Relaxed structures: I-43d Bi4Si3O12(100) on 4H SiC(11-20)

1 cell of Bi4Si3O12(100) on 2 of SiC(11-20), with [001] along [0001]; the film is strained by +4.0% and −1.7% in the plane and −0.2% along its normal. The learned potential PET-MAD placed the film on the substrate, for up to three pairs of terminations. DFT then relaxed up to 6 Å on each side of the interface, with the rest of the substrate held and the rest of the film rigid, and the same atoms of each slab alone.

The strained slab of I-43d Bi4Si3O12(100) alone (32 Bi, 96 O and 24 Si atoms), relaxed in r2SCAN+rVV10:
152
Lattice="0 10.0628 0 -10.6485 0 0 0 0 35.84" pbc="T T F"
O -2.357 7.261 7.112
O -4.219 5.09 8.119
O -4.319 8.99 8.105
Si -2.801 8.37 8.233
Bi -2.211 5.631 8.461
O -1.929 9.701 8.487
Bi -3.349 1.236 8.777
O -6.562 3.861 8.881
Bi -5.801 7.633 8.949
O -1.596 2.239 9.228
Si -5.128 4.446 9.334
O -9.13 6.283 9.567
O -2.722 7.369 9.574
O -7.622 8.507 9.678
O -10.132 3.504 9.984
O -4.149 3.404 10.109
Bi -8.245 4.413 10.277
O -5.451 5.782 10.274
Si -0.583 2.422 10.469
Si -8.567 7.462 10.508
O -3.866 0.69 10.798
O -5.173 8.383 10.866
O -10.485 1.068 11.035
O -9.657 8.43 11.232
Bi -8.44 0.459 11.359
Bi -1.2 8.784 11.416
O -7.697 6.72 11.732
O -1.518 2.91 11.751
Si -4.603 9.632 11.752
O -7.905 2.516 11.889
O -1.277 6.772 11.928
Bi -3.647 2.986 12.184
Bi -5.543 6.387 12.37
O -6.097 4.303 12.53
O -3.275 5.072 12.49
O -5.818 0.179 12.651
O -3.38 9.036 12.679
Si -7.303 3.38 13.119
Si -1.976 5.899 13.077
O -8.763 0.202 13.458
O -0.601 9.103 13.495
O -8.565 4.233 13.711
O -0.753 5.024 13.71
Bi -0.252 2.928 13.927
Bi -9.066 6.329 13.926
O -6.686 2.498 14.317
O -2.631 6.759 14.317
O -2.396 2.709 14.443
O -6.921 6.548 14.442
Si -9.984 9.66 14.368
Bi -6.409 0.405 14.805
Bi -2.908 8.851 14.804
O -4.269 0.921 15.041
O -5.048 8.336 15.04
O -10.622 0.8 15.265
O -9.344 8.457 15.265
Si -3.329 2.113 15.648
Si -5.988 7.143 15.646
O -10.623 3.427 16.028
O -9.345 5.831 16.028
O -4.269 3.305 16.253
O -5.048 5.95 16.252
Bi -6.41 3.82 16.489
Bi -2.908 5.437 16.49
O -6.922 7.739 16.85
O -2.395 1.517 16.852
Si -9.983 4.629 16.925
O -6.686 1.728 16.977
O -2.631 7.529 16.978
Bi -0.25 1.297 17.366
Bi -9.066 7.959 17.366
O -0.753 9.264 17.583
O -8.565 10.055 17.583
O -8.746 4.02 17.803
O -0.571 5.239 17.805
Si -7.321 0.855 18.201
Si -1.997 8.402 18.201
O -5.897 4.019 18.598
O -3.422 5.238 18.598
O -3.241 9.265 18.82
O -6.077 10.055 18.819
Bi -3.741 1.297 19.034
Bi -5.576 7.96 19.035
O -7.955 1.727 19.425
O -1.362 7.529 19.425
Si -4.659 4.628 19.476
O -1.597 1.516 19.55
O -7.72 7.74 19.551
Bi -8.232 3.82 19.912
Bi -1.084 5.436 19.913
O -10.373 3.304 20.148
O -9.594 5.952 20.15
O -4.02 3.426 20.373
O -5.298 5.831 20.373
Si -0.663 2.111 20.754
Si -8.653 7.144 20.756
O -4.02 0.8 21.136
O -5.299 8.458 21.136
O -10.372 0.919 21.36
O -9.594 8.337 21.361
Bi -8.232 0.405 21.598
Bi -1.085 8.852 21.597
O -1.597 2.708 21.958
O -7.719 6.549 21.96
Si -4.659 9.66 22.033
O -7.955 2.498 22.086
O -1.362 6.759 22.086
Bi -3.742 2.928 22.474
Bi -5.574 6.328 22.474
O -6.077 4.233 22.691
O -3.241 5.024 22.691
O -5.896 0.207 22.913
O -3.422 9.051 22.912
Si -7.358 3.417 23.308
Si -1.962 5.858 23.292
O -8.745 0.242 23.694
O -0.545 8.958 23.656
O -8.632 4.285 23.81
O -0.745 4.964 23.874
Bi -0.044 2.906 24.039
Bi -9.139 6.475 24.213
O -6.804 2.58 24.627
O -2.553 6.712 24.561
Si -10.002 9.672 24.558
O -6.91 6.46 24.72
Bi -6.345 0.424 25.013
O -4.223 1.084 25.03
Bi -2.915 8.87 24.953
O -2.273 3.021 25.065
O -5.02 8.323 25.093
O -0.196 0.8 25.271
O -9.356 8.451 25.433
Si -5.859 7.09 25.829
Si -3.271 2.001 26.02
O -9.851 3.167 26.036
O -9.933 5.929 26.099
Bi -2.742 4.92 26.389
O -4.863 5.926 26.36
Bi -6.663 3.798 26.736
O -4.101 3.237 26.759
O -8.801 0.349 26.965
O -2.429 1.043 26.955
Si -9.897 4.576 26.976
O -6.71 7.823 26.991
Bi -0.125 1.664 27.43
O -6.705 1.85 27.544
O -0.699 4.304 27.691
O -8.44 4.572 27.705
Bi -8.58 8.343 27.678
Si -7.959 1.048 28.273
O -9.087 1.982 28.918
O -7.523 9.728 28.992
